Relaxed crystal structures

NiTi4S8 (F-43m), relaxed in r2SCAN:
{"group": "F-43m", "cell": {"a": 9.847}, "sites": [["Ni", "4a", 0, 0, 0], ["Ti", "16e", 0.3766, 0.3766, 0.3766], ["S", "16e", 0.1273, 0.1273, 0.1273], ["S", "16e", 0.6217, 0.6217, 0.6217]]}

Co4GaS8 (F-43m), relaxed in r2SCAN:
{"group": "F-43m", "cell": {"a": 9.53}, "sites": [["Ga", "4a", 0, 0, 0], ["Co", "16e", 0.3793, 0.3793, 0.3793], ["S", "16e", 0.1382, 0.1382, 0.1382], ["S", "16e", 0.6109, 0.6109, 0.6109]]}

CuV4S8 (F-43m), relaxed in r2SCAN:
{"group": "F-43m", "cell": {"a": 9.677}, "sites": [["Cu", "4a", 0, 0, 0], ["V", "16e", 0.3873, 0.3873, 0.3873], ["S", "16e", 0.1338, 0.1338, 0.1338], ["S", "16e", 0.6264, 0.6264, 0.6264]]}
